Relaxed structures: P4/mmm BaNb4O6(001) on I-42d CuGaTe2(110)

6 cells of BaNb4O6(001) on 2 of CuGaTe2(110), with [100] along [1-10]; the film is strained by +1.5% and −4.5% in the plane and +1.3% along its normal. The learned potential PET-MAD placed the film on the substrate, for up to three pairs of terminations. DFT then relaxed up to 6 Å on each side of the interface, with the rest of the substrate held and the rest of the film rigid, and the same atoms of each slab alone.

The interface (12 Ba, 22 Cu, 22 Ga, 48 Nb, 72 O and 44 Te atoms), relaxed in r2SCAN+rVV10:
220
Lattice="4.9109 6.925 0 -9.7651 6.925 0 0 0 53.76" pbc="T T F"
Te -5.002 6.11 7.184
Te 2.336 6.11 7.184
Te -0.088 2.702 7.467
Te -2.515 9.627 7.467
Ga -2.907 7.133 8.129
Ga 4.431 7.133 8.129
Cu -5.235 3.822 8.158
Cu 2.103 3.822 8.158
Cu -5.907 6.836 9.479
Cu 1.431 6.836 9.479
Te -6.102 9.444 9.63
Te 1.236 9.444 9.63
Ga -1.241 3.525 9.665
Te -8.438 6.148 9.723
Te -1.1 6.148 9.723
Ga -3.668 10.45 9.665
Te -4.848 6.083 11.713
Te 2.49 6.083 11.713
Cu 0 0.014 11.773
Te -0.034 2.576 11.828
Cu -2.427 6.939 11.773
Te -2.461 9.501 11.828
Ga -7.308 10.366 11.777
Ga 0.03 10.366 11.777
Te -3.634 2.637 13.95
Cu -1.214 3.462 13.901
Te -1.235 6.019 13.852
Ga -6.096 6.925 13.901
Ga 1.242 6.925 13.901
Te -6.061 9.562 13.95
Cu -3.641 10.387 13.901
Te -3.662 12.944 13.852
Ga 0 0 16.023
Te 0.035 2.637 15.975
Cu -4.883 3.463 16.023
Cu 2.455 3.463 16.023
Ga -2.427 6.925 16.023
Te -2.392 9.562 15.975
Te -4.904 6.019 16.072
Te 2.434 6.02 16.072
Ga -1.214 3.462 18.146
Cu -6.096 6.925 18.146
Cu 1.242 6.925 18.146
Te -6.117 9.482 18.097
Te 1.221 9.482 18.097
Ga -3.641 10.387 18.146
Te -8.516 6.099 18.195
Te -1.178 6.099 18.195
Te -4.847 6.099 20.219
Te 2.491 6.099 20.219
Cu 0 0 20.268
Te -0.021 2.557 20.317
Ga -4.883 3.463 20.268
Ga 2.455 3.463 20.268
Cu -2.427 6.925 20.268
Te -2.448 9.482 20.317
Te -1.235 6.019 22.342
Te -3.662 12.944 22.342
Te -3.634 2.637 22.439
Cu -1.214 3.462 22.391
Ga -6.096 6.925 22.391
Ga 1.242 6.925 22.391
Te -6.061 9.562 22.439
Cu -3.641 10.387 22.391
Te 0.033 2.617 24.456
Cu -4.916 3.502 24.477
Ga -2.409 6.961 24.513
Te -2.418 9.597 24.485
Cu -7.309 10.335 24.536
Ga -4.851 13.831 24.516
Te -4.891 6.049 24.583
Te 2.446 5.968 24.551
Ga -1.391 3.44 26.517
Te 1.11 9.427 26.529
Cu 1.285 6.877 26.639
Te -6.096 9.403 26.597
Te -8.462 6.111 26.689
Te -1.191 6.07 26.693
Ga -3.616 10.374 26.732
Cu -5.971 6.794 26.785
Ga 2.131 3.955 28.033
Cu -0.354 0.333 28.173
Cu -3.002 6.93 28.248
Te -0.075 2.777 28.829
Te -2.488 9.342 28.818
Te -5.09 5.781 28.942
Te 2.375 6.325 28.937
Ga 0.348 9.996 29.102
Ba -1.128 4.953 31.918
Ba -4.265 7.398 31.885
Ba -1.794 10.875 31.9
Ba 1.337 8.403 31.983
Ba -7.638 9.581 32.007
Ba -5.16 13.046 31.971
O -0.738 2.026 32.1
O -3.903 4.423 32.11
O 1.685 5.451 32.115
O -7.315 6.71 32.083
O -1.496 7.787 32.08
O -4.838 10.186 32.073
O 0.504 3.797 34.033
O -5.589 5.556 34.035
O -2.724 6.133 34.033
O 2.974 7.251 34.03
O -5.993 8.438 34.016
O -3.131 9.02 34.029
O -0.275 9.597 34.014
Nb -4.757 10.171 34.047
O -3.537 11.9 34.02
Nb -0.724 2.066 34.075
O -2.333 3.241 34.053
Nb -3.948 4.415 34.061
Nb 1.729 5.524 34.076
Nb -7.217 6.707 34.055
O 0.126 6.707 34.054
O -8.842 7.867 34.057
Nb -1.503 7.863 34.053
O -6.391 11.319 34.056
Nb -2.337 3.241 36.178
Nb 0.522 3.819 36.17
O -1.108 4.971 36.162
Nb -5.59 5.554 36.174
Nb -2.731 6.132 36.166
Nb 0.117 6.704 36.177
O -4.36 7.284 36.154
Nb 2.979 7.283 36.17
Nb -8.842 7.852 36.176
Nb -5.985 8.438 36.159
O 1.347 8.433 36.156
Nb -3.133 9.017 36.169
O -7.618 9.585 36.158
Nb -0.278 9.592 36.16
O -1.904 10.746 36.153
Nb -6.385 11.314 36.177
Nb -3.53 11.899 36.16
O -5.162 13.047 36.159
Nb -0.706 2.086 38.212
Nb -3.961 4.394 38.212
Nb 1.749 5.549 38.212
Nb -7.217 6.703 38.212
Nb -1.506 7.857 38.212
Nb -4.761 10.165 38.212
O -2.334 3.239 38.297
O 0.52 3.819 38.28
O -5.589 5.548 38.297
O -2.735 6.127 38.28
O 0.122 6.702 38.297
O 2.975 7.281 38.28
O -8.844 7.856 38.297
O -5.99 8.435 38.28
O -3.133 9.01 38.297
O -0.279 9.589 38.28
O -6.388 11.318 38.297
O -3.534 11.898 38.28
O -0.707 2.086 40.315
O -3.962 4.394 40.315
Ba -1.106 4.972 40.316
O 1.749 5.548 40.315
O -7.217 6.702 40.315
Ba -4.361 7.28 40.316
O -1.506 7.856 40.315
Ba 1.35 8.434 40.316
Ba -7.616 9.588 40.316
O -4.761 10.165 40.315
Ba -1.905 10.743 40.316
Ba -5.16 13.051 40.316
O -2.337 3.237 42.326
O 0.523 3.816 42.329
O -5.592 5.545 42.326
O -2.732 6.125 42.329
O 0.119 6.699 42.326
O 2.978 7.279 42.329
O -8.847 7.854 42.326
O -5.987 8.433 42.329
O -3.136 9.008 42.326
O -0.277 9.587 42.329
O -6.391 11.316 42.326
O -3.532 11.895 42.329
Nb -0.706 2.087 42.387
Nb -3.961 4.396 42.387
Nb 1.75 5.55 42.387
Nb -7.215 6.704 42.387
Nb -1.505 7.858 42.387
Nb -4.76 10.166 42.387
O -1.107 4.97 44.373
O -4.362 7.278 44.373
O 1.348 8.432 44.373
O -7.617 9.586 44.373
O -1.907 10.74 44.373
O -5.162 13.049 44.373
Nb -2.33 3.236 44.483
Nb 0.516 3.812 44.503
Nb -5.585 5.544 44.483
Nb -2.739 6.12 44.503
Nb 0.125 6.699 44.483
Nb 2.972 7.274 44.503
Nb -8.84 7.853 44.483
Nb -5.994 8.428 44.503
Nb -3.13 9.007 44.483
Nb -0.283 9.582 44.503
Nb -6.385 11.315 44.483
Nb -3.538 11.891 44.503
Nb -0.702 2.095 46.447
Nb -3.957 4.403 46.447
Nb 1.754 5.557 46.447
Nb -7.212 6.711 46.447
Nb -1.501 7.865 46.447
Nb -4.756 10.174 46.447
O 0.519 3.815 46.543
O -2.736 6.124 46.543
O 2.974 7.278 46.543
O -5.991 8.432 46.543
O -0.281 9.586 46.543
O -3.536 11.894 46.543
O -2.337 3.236 46.593
O -5.592 5.544 46.593
O 0.118 6.698 46.593
O -8.847 7.852 46.593
O -3.137 9.006 46.593
O -6.392 11.315 46.593

The strained slab of P4/mmm BaNb4O6(001) alone (12 Ba, 48 Nb and 72 O atoms), relaxed in r2SCAN+rVV10:
132
Lattice="4.9109 6.925 0 -9.7651 6.925 0 0 0 28" pbc="T T F"
O -0.812 1.929 6.731
O -4.067 4.238 6.731
O 1.643 5.391 6.731
O -7.323 6.545 6.731
O -1.612 7.7 6.731
O -4.866 10.009 6.731
Ba -1.215 4.813 6.844
Ba -4.47 7.12 6.844
Ba 1.241 8.275 6.844
Ba -7.725 9.43 6.844
Ba -2.015 10.583 6.844
Ba -5.269 12.892 6.844
O -2.441 3.081 8.723
O 0.414 3.659 8.717
O -5.697 5.39 8.723
O -2.841 5.967 8.717
O 0.014 6.544 8.723
O 2.87 7.121 8.717
O -8.951 7.698 8.723
O -6.096 8.275 8.716
O -3.241 8.852 8.723
O -0.385 9.43 8.716
O -6.496 11.161 8.723
O -3.64 11.738 8.717
Nb -0.814 1.928 8.789
Nb -4.069 4.236 8.789
Nb 1.642 5.39 8.789
Nb -7.324 6.544 8.789
Nb -1.613 7.699 8.789
Nb -4.868 10.007 8.789
O -1.213 4.813 10.841
O -4.468 7.121 10.841
O 1.242 8.275 10.841
O -7.723 9.43 10.841
O -2.013 10.584 10.841
O -5.268 12.892 10.841
Nb -2.441 3.082 10.859
Nb 0.414 3.658 10.859
Nb -5.696 5.39 10.859
Nb -2.842 5.966 10.859
Nb 0.015 6.544 10.859
Nb 2.869 7.12 10.859
Nb -8.951 7.698 10.859
Nb -6.096 8.275 10.86
Nb -3.241 8.853 10.859
Nb -0.385 9.43 10.86
Nb -6.496 11.161 10.859
Nb -3.641 11.737 10.859
Nb -0.813 1.927 12.896
Nb -4.068 4.236 12.896
Nb 1.642 5.39 12.896
Nb -7.323 6.544 12.896
Nb -1.613 7.698 12.896
Nb -4.868 10.007 12.896
O -2.441 3.08 12.98
O 0.413 3.66 12.964
O -5.696 5.389 12.98
O -2.842 5.968 12.964
O 0.015 6.543 12.98
O 2.868 7.122 12.964
O -8.951 7.697 12.98
O -6.097 8.277 12.964
O -3.24 8.851 12.98
O -0.386 9.431 12.964
O -6.495 11.16 12.98
O -3.641 11.739 12.964
O -0.814 1.927 14.999
O -4.069 4.235 14.999
Ba -1.213 4.813 15
O 1.642 5.389 14.999
O -7.324 6.544 14.999
Ba -4.468 7.122 15
O -1.613 7.698 14.999
Ba 1.243 8.276 15
Ba -7.723 9.43 15
O -4.868 10.006 14.999
Ba -2.012 10.584 15
Ba -5.267 12.892 15
O -2.444 3.078 17.01
O 0.416 3.657 17.013
O -5.699 5.387 17.01
O -2.839 5.966 17.013
O 0.012 6.541 17.01
O 2.871 7.12 17.013
O -8.954 7.695 17.01
O -6.094 8.274 17.013
O -3.244 8.849 17.01
O -0.384 9.428 17.013
O -6.498 11.158 17.01
O -3.639 11.737 17.013
Nb -0.812 1.929 17.071
Nb -4.067 4.237 17.071
Nb 1.643 5.391 17.071
Nb -7.322 6.545 17.071
Nb -1.612 7.699 17.071
Nb -4.867 10.008 17.071
O -1.214 4.811 19.057
O -4.469 7.119 19.057
O 1.241 8.273 19.057
O -7.724 9.427 19.057
O -2.014 10.582 19.057
O -5.269 12.89 19.057
Nb -2.437 3.077 19.166
Nb 0.409 3.653 19.187
Nb -5.692 5.386 19.166
Nb -2.846 5.961 19.187
Nb 0.018 6.54 19.166
Nb 2.865 7.115 19.187
Nb -8.947 7.694 19.166
Nb -6.101 8.27 19.187
Nb -3.237 8.848 19.166
Nb -0.39 9.424 19.187
Nb -6.492 11.157 19.166
Nb -3.645 11.732 19.187
Nb -0.809 1.936 21.131
Nb -4.064 4.244 21.131
Nb 1.647 5.399 21.131
Nb -7.319 6.553 21.131
Nb -1.608 7.707 21.131
Nb -4.863 10.015 21.131
O 0.412 3.657 21.226
O -2.843 5.965 21.226
O 2.867 7.119 21.226
O -6.098 8.273 21.226
O -0.388 9.427 21.226
O -3.643 11.736 21.226
O -2.444 3.077 21.276
O -5.699 5.385 21.276
O 0.011 6.539 21.276
O -8.954 7.693 21.276
O -3.244 8.848 21.276
O -6.499 11.156 21.276

The interface (12 Ba, 22 Cu, 22 Ga, 48 Nb, 72 O and 44 Te atoms), relaxed in r2SCAN+rVV10:
220
Lattice="4.9109 6.925 0 -9.7651 6.925 0 0 0 53.76" pbc="T T F"
Te -5.002 6.11 7.372
Te 2.336 6.11 7.372
Te -0.088 2.702 7.655
Te -2.515 9.627 7.655
Cu -5.235 3.822 8.347
Cu 2.103 3.822 8.347
Ga -2.907 7.133 8.317
Ga 4.431 7.133 8.317
Cu -5.907 6.836 9.667
Cu 1.431 6.836 9.667
Te -6.102 9.444 9.819
Te 1.236 9.444 9.819
Ga -1.241 3.525 9.853
Te -8.438 6.148 9.911
Te -1.1 6.148 9.911
Ga -3.668 10.45 9.853
Te -4.848 6.083 11.902
Te 2.49 6.083 11.902
Cu 0 0.014 11.961
Te -0.034 2.576 12.017
Cu -2.427 6.939 11.961
Te -2.461 9.501 12.017
Ga -7.308 10.366 11.966
Ga 0.03 10.366 11.966
Te -1.235 6.019 14.041
Te -3.662 12.944 14.041
Te -3.634 2.637 14.138
Cu -1.214 3.462 14.09
Ga -6.096 6.925 14.09
Ga 1.242 6.925 14.09
Te -6.061 9.562 14.138
Cu -3.641 10.387 14.09
Ga 0 0 16.212
Te 0.035 2.637 16.163
Cu -4.883 3.463 16.212
Cu 2.455 3.463 16.212
Ga -2.427 6.925 16.212
Te -2.392 9.562 16.163
Te -4.904 6.019 16.261
Te 2.434 6.02 16.261
Ga -1.214 3.462 18.334
Cu -6.096 6.925 18.334
Cu 1.242 6.925 18.334
Te -6.117 9.482 18.286
Te 1.221 9.482 18.286
Ga -3.641 10.387 18.334
Te -8.516 6.099 18.383
Te -1.178 6.099 18.383
Te -4.847 6.099 20.408
Te 2.491 6.099 20.408
Cu 0 0 20.457
Te -0.021 2.557 20.506
Ga -4.883 3.463 20.457
Ga 2.455 3.463 20.457
Cu -2.427 6.925 20.457
Te -2.448 9.482 20.506
Te -1.235 6.019 22.53
Te -3.662 12.944 22.53
Te -3.634 2.637 22.628
Cu -1.214 3.462 22.579
Ga -6.096 6.925 22.579
Ga 1.242 6.925 22.579
Te -6.061 9.562 22.628
Cu -3.641 10.387 22.579
Te 0.066 2.622 24.643
Cu -4.91 3.535 24.662
Te 2.485 5.979 24.718
Ga -9.725 6.92 24.732
Ga -2.472 6.943 24.668
Te -2.407 9.591 24.669
Cu -7.282 10.349 24.73
Te -4.966 6.08 24.802
Te -3.56 2.534 26.587
Te -1.095 6.073 26.72
Cu 1.281 6.931 26.715
Ga -3.793 10.392 26.788
Ga -1.078 3.445 26.876
Cu -6.18 6.986 26.912
Te -6.238 9.541 26.922
Te -8.6 6.122 27.017
Ga -5.05 3.639 28.324
Cu -2.69 7.015 28.342
Cu 4.402 7.251 28.595
Te -2.394 9.426 28.927
Te -4.869 6.069 29.009
Te 2.089 6.374 29.03
Te 0.055 2.734 29.103
Ga -6.769 10.818 29.332
O -3.046 4.167 31.815
Nb 1.097 6.558 31.836
O -0.593 7.632 31.824
O 0.202 1.837 31.938
Nb -1.365 3.081 31.857
O -0.163 4.773 31.882
O 2.647 5.29 31.926
Nb -4.659 5.365 31.899
O -6.327 6.468 31.914
O -3.452 7.087 31.901
O 2.296 8.245 31.882
Nb -2.213 8.826 31.904
O -6.761 9.283 31.944
O -3.883 9.935 31.898
O -0.993 10.539 31.894
Nb -5.571 10.969 31.879
O -4.285 12.79 31.901
Nb -7.994 7.54 31.955
Nb -3.035 4.178 33.914
Nb -0.201 4.74 33.915
Nb -3.454 7.05 33.93
Nb -0.581 7.64 33.918
Nb 2.252 8.198 33.923
Nb -1.005 10.506 33.924
Nb -4.258 12.824 33.946
Nb 0.185 1.863 33.979
O 1.423 3.587 34.04
Nb 2.64 5.323 33.972
O -1.814 5.913 34.001
Nb -6.317 6.464 33.968
O 3.877 7.047 34.035
O -5.087 8.197 34.044
Nb -6.718 9.352 33.982
O 0.642 9.377 33.999
Nb -3.857 9.925 33.975
O -2.636 11.658 34.032
Nb -1.426 3.029 36.021
Nb -4.675 5.322 36.016
Nb 1.03 6.486 36.018
Nb -7.949 7.613 36.027
Nb -2.218 8.789 36.014
Nb -5.484 11.09 36.026
O 0.192 1.859 36.121
O -3.057 4.165 36.074
O -0.207 4.756 36.095
O 2.65 5.323 36.116
O -6.308 6.47 36.113
O -3.444 7.048 36.096
O -0.601 7.627 36.076
O 2.249 8.217 36.094
O -6.714 9.359 36.123
O -3.851 9.935 36.116
O -0.988 10.51 36.095
O -4.259 12.818 36.109
O -1.427 3.016 38.115
Ba 1.43 3.594 38.116
O -4.681 5.324 38.115
Ba -1.825 5.902 38.116
O 1.029 6.478 38.115
Ba 3.885 7.056 38.116
O -7.936 7.632 38.115
Ba -5.08 8.21 38.116
O -2.226 8.786 38.115
Ba 0.63 9.364 38.116
O -5.481 11.095 38.115
Ba -2.625 11.673 38.116
O 0.2 1.862 40.134
O -3.055 4.17 40.134
O 2.655 5.324 40.134
O -6.31 6.478 40.134
O -0.599 7.633 40.134
O -3.854 9.941 40.134
Nb -1.426 3.017 40.22
O -0.198 4.748 40.15
Nb -4.681 5.325 40.22
Nb 1.029 6.479 40.22
O -3.453 7.056 40.15
Nb -7.936 7.633 40.22
O 2.258 8.21 40.15
Nb -2.226 8.787 40.22
O -6.708 9.364 40.15
O -0.997 10.519 40.15
Nb -5.481 11.096 40.22
O -4.252 12.827 40.15
Nb 0.205 1.859 42.261
O 1.425 3.592 42.287
Nb -3.05 4.168 42.261
Nb -0.2 4.749 42.259
Nb 2.66 5.322 42.261
O -1.83 5.901 42.287
Nb -6.305 6.476 42.261
Nb -3.456 7.057 42.259
O 3.881 7.055 42.287
Nb -0.595 7.63 42.261
O -5.085 8.209 42.287
Nb 2.255 8.211 42.259
Nb -6.711 9.365 42.259
O 0.626 9.363 42.287
Nb -3.85 9.938 42.261
Nb -1 10.52 42.259
O -2.629 11.671 42.287
Nb -4.255 12.828 42.259
Nb -1.427 3.019 44.325
Nb -4.681 5.327 44.325
Nb 1.029 6.481 44.325
Nb -7.937 7.636 44.325
Nb -2.226 8.79 44.325
Nb -5.481 11.098 44.325
O 0.2 1.861 44.408
O -3.055 4.169 44.408
O -0.199 4.746 44.401
O 2.655 5.324 44.408
O -6.31 6.478 44.408
O -3.454 7.055 44.401
O -0.6 7.632 44.408
O 2.257 8.209 44.401
O -6.709 9.363 44.401
O -3.855 9.94 44.408
O -0.998 10.517 44.401
O -4.253 12.825 44.401
Ba 1.432 3.598 46.304
Ba -1.823 5.906 46.304
Ba 3.887 7.06 46.304
Ba -5.079 8.215 46.304
Ba 0.632 9.369 46.304
Ba -2.623 11.677 46.304
O -1.432 3.013 46.391
O -4.687 5.321 46.391
O 1.023 6.475 46.391
O -7.942 7.629 46.391
O -2.232 8.784 46.391
O -5.487 11.092 46.391

The strained slab of P4/mmm BaNb4O6(001) alone (12 Ba, 48 Nb and 72 O atoms), relaxed in r2SCAN+rVV10:
132
Lattice="4.9109 6.925 0 -9.7651 6.925 0 0 0 28" pbc="T T F"
O 0.199 1.866 6.745
O -3.057 4.175 6.745
O 2.654 5.329 6.745
O -6.311 6.484 6.745
O -0.601 7.637 6.745
O -3.857 9.945 6.745
O -0.2 4.754 6.784
O -3.456 7.063 6.784
O 2.255 8.217 6.785
O -6.709 9.37 6.785
O -0.999 10.524 6.785
O -4.256 12.834 6.785
Nb -1.424 3.029 6.867
Nb -4.679 5.337 6.867
Nb 1.032 6.491 6.867
Nb -7.934 7.646 6.866
Nb -2.223 8.8 6.867
Nb -5.478 11.108 6.868
Nb 0.199 1.871 8.837
Nb -3.056 4.179 8.837
Nb -0.202 4.751 8.83
Nb 2.655 5.333 8.837
Nb -6.31 6.487 8.837
Nb -3.457 7.059 8.83
Nb -0.6 7.642 8.837
Nb 2.254 8.215 8.83
Nb -6.71 9.37 8.83
Nb -3.856 9.95 8.837
Nb -1 10.524 8.83
Nb -4.257 12.83 8.83
O 1.429 3.601 8.901
O -1.827 5.909 8.901
O 3.884 7.064 8.901
O -5.082 8.218 8.901
O 0.629 9.372 8.901
O -2.626 11.68 8.902
Nb -1.426 3.024 10.915
Nb -4.681 5.333 10.915
Nb 1.029 6.487 10.915
Nb -7.936 7.641 10.915
Nb -2.226 8.795 10.915
Nb -5.481 11.103 10.915
O 0.2 1.868 10.982
O -3.055 4.177 10.982
O -0.199 4.755 10.988
O 2.656 5.331 10.981
O -6.31 6.485 10.982
O -3.454 7.064 10.988
O -0.599 7.639 10.982
O 2.257 8.217 10.988
O -6.709 9.371 10.988
O -3.854 9.948 10.982
O -0.999 10.525 10.988
O -4.253 12.834 10.988
O -1.427 3.024 13
Ba 1.429 3.602 13.001
O -4.682 5.332 13
Ba -1.826 5.91 13.001
O 1.029 6.486 13
Ba 3.885 7.064 13.001
O -7.937 7.641 13
Ba -5.081 8.219 13.001
O -2.226 8.795 13
Ba 0.63 9.373 13.001
O -5.481 11.103 13
Ba -2.625 11.681 13.001
O 0.2 1.87 15.02
O -3.055 4.178 15.02
O -0.198 4.756 15.036
O 2.655 5.332 15.02
O -6.31 6.487 15.02
O -3.453 7.064 15.036
O -0.6 7.641 15.02
O 2.257 8.219 15.036
O -6.708 9.373 15.036
O -3.855 9.949 15.02
O -0.998 10.527 15.036
O -4.253 12.835 15.036
Nb -1.427 3.025 15.106
Nb -4.682 5.333 15.106
Nb 1.029 6.487 15.106
Nb -7.937 7.642 15.106
Nb -2.226 8.796 15.106
Nb -5.481 11.104 15.106
Nb 0.205 1.867 17.147
Nb -3.05 4.176 17.147
Nb -0.201 4.757 17.144
Nb 2.66 5.33 17.147
Nb -6.306 6.484 17.147
Nb -3.456 7.065 17.144
Nb -0.595 7.638 17.147
Nb 2.255 8.22 17.144
Nb -6.711 9.374 17.144
Nb -3.85 9.947 17.147
Nb -1 10.528 17.144
Nb -4.255 12.836 17.144
O 1.425 3.601 17.173
O -1.83 5.909 17.173
O 3.88 7.063 17.173
O -5.085 8.217 17.173
O 0.625 9.371 17.173
O -2.63 11.68 17.173
Nb -1.427 3.027 19.21
Nb -4.682 5.336 19.21
Nb 1.029 6.49 19.21
Nb -7.937 7.644 19.21
Nb -2.226 8.798 19.21
Nb -5.481 11.106 19.21
O 0.2 1.869 19.293
O -3.055 4.178 19.293
O -0.199 4.755 19.287
O 2.655 5.332 19.293
O -6.31 6.486 19.293
O -3.454 7.063 19.287
O -0.6 7.64 19.293
O 2.256 8.217 19.287
O -6.709 9.371 19.287
O -3.855 9.949 19.293
O -0.999 10.525 19.287
O -4.254 12.834 19.287
Ba 1.431 3.606 21.189
Ba -1.824 5.915 21.189
Ba 3.887 7.069 21.189
Ba -5.079 8.223 21.189
Ba 0.632 9.377 21.189
Ba -2.623 11.685 21.189
O -1.433 3.021 21.276
O -4.688 5.329 21.276
O 1.023 6.484 21.276
O -7.943 7.638 21.276
O -2.232 8.792 21.276
O -5.487 11.1 21.276
